Relaxed crystal structures

Ta2NbPt3 (Pmma), relaxed in r2SCAN:
{"group": "Pmma", "cell": {"a": 13.898, "b": 2.8, "c": 4.983}, "sites": [["Ta", "4i", 0.0831, 0, 0.1566], ["Nb", "2e", 0.25, 0, 0.4977], ["Pt", "2f", 0.25, 0.5, 0.9975], ["Pt", "4j", 0.083, 0.5, 0.6583]]}

Ta3NbC2 (P3m1), relaxed in r2SCAN:
{"group": "P3m1", "cell": {"a": 3.116, "c": 9.904}, "sites": [["C", "1a", 0, 0, 0], ["C", "1a", 0, 0, 0.4976], ["Ta", "1b", "1/3", "2/3", 0.125], ["Ta", "1c", "2/3", "1/3", 0.3712], ["Ta", "1b", "1/3", "2/3", 0.6239], ["Nb", "1c", "2/3", "1/3", 0.8721]]}

Ta6Fe16Si7 (Fm-3m), relaxed in r2SCAN:
{"group": "Fm-3m", "cell": {"a": 11.327}, "sites": [["Ta", "24e", 0.3031, 0, 0], ["Fe", "32f", 0.1191, 0.1191, 0.1191], ["Fe", "32f", 0.329, 0.329, 0.329], ["Si", "4a", 0, 0, 0], ["Si", "24d", 0, 0.25, 0.25]]}

Ta6Fe16Si7 (Fm-3m), relaxed in PBEsol:
{"group": "Fm-3m", "cell": {"a": 11.08}, "sites": [["Ta", "24e", 0.296, 0, 0], ["Fe", "32f", 0.1199, 0.1199, 0.1199], ["Fe", "32f", 0.3265, 0.3265, 0.3265], ["Si", "4a", 0, 0, 0], ["Si", "24d", 0, 0.25, 0.25]]}
